Relaxed crystal structures

Sr2ZrF8 (I-42m), relaxed in r2SCAN:
{"group": "I-42m", "cell": {"a": 5.419, "c": 11.671}, "sites": [["Sr", "4e", 0, 0, 0.3317], ["Zr", "2a", 0, 0, 0], ["F", "8i", 0.1709, 0.1709, 0.1573], ["F", "8i", 0.2474, 0.2474, 0.4494]]}

RbMnZrF7 (Cmcm), relaxed in r2SCAN:
{"group": "Cmcm", "cell": {"a": 6.656, "b": 10.945, "c": 8.298}, "sites": [["Rb", "4a", 0, 0, 0], ["Zr", "4c", 0, 0.3084, 0.25], ["Mn", "4c", 0, 0.6917, 0.25], ["F", "4c", 0, 0.4954, 0.25], ["F", "8g", 0.3021, 0.3581, 0.25], ["F", "8g", 0.1834, 0.1513, 0.25], ["F", "8f", 0, 0.2983, 0.0056]]}

Rb3ZrF7 (Fmm2), relaxed in r2SCAN:
{"group": "Fmm2", "cell": {"a": 9.429, "b": 9.567, "c": 9.284}, "sites": [["Zr", "4a", 0, 0, 0], ["Rb", "4a", 0, 0, 0.5293], ["Rb", "8b", 0.25, 0.25, 0.2423], ["F", "8d", 0.2165, 0, 0.0029], ["F", "4a", 0, 0, 0.2258], ["F", "8c", 0, 0.2087, 0.0646], ["F", "8c", 0, 0.1252, 0.8167]]}

Rb3Zr2F11 (I4/mmm), relaxed in r2SCAN:
{"group": "I4/mmm", "cell": {"a": 6.13, "c": 16.922}, "sites": [["Rb", "4d", 0, 0.5, 0.25], ["Rb", "2b", 0, 0, 0.5], ["Zr", "4e", 0, 0, 0.1229], ["F", "2a", 0, 0, 0], ["F", "4e", 0, 0, 0.2402], ["F", "16m", 0.2308, 0.2308, 0.1232]]}

RbGaZrF6 (Cmcm), relaxed in r2SCAN:
{"group": "Cmcm", "cell": {"a": 6.31, "b": 14.341, "c": 6.796}, "sites": [["Rb", "4c", 0, 0.7367, 0.25], ["Zr", "4c", 0, 0.3856, 0.25], ["Ga", "4c", 0, 0.0899, 0.25], ["F", "4c", 0, 0.2343, 0.25], ["F", "4c", 0, 0.5211, 0.25], ["F", "16h", 0.2268, 0.3669, 0.4546]]}

RbMgZrF7 (P21/m), relaxed in r2SCAN:
{"group": "P2_1/m", "cell": {"a": 5.635, "b": 5.725, "c": 8.188, "beta": 100.05}, "sites": [["Rb", "2e", 0.7525, 0.25, 0.0025], ["Zr", "2e", 0.3303, 0.25, 0.3125], ["Mg", "2e", 0.1863, 0.25, 0.7463], ["F", "2e", 0.2504, 0.25, 0.0122], ["F", "2e", 0.1492, 0.25, 0.5067], ["F", "2e", 0.5937, 0.25, 0.5015], ["F", "4f", 0.5545, 0.5019, 0.2349], ["F", "4f", 0.0672, 0.5047, 0.2422]]}
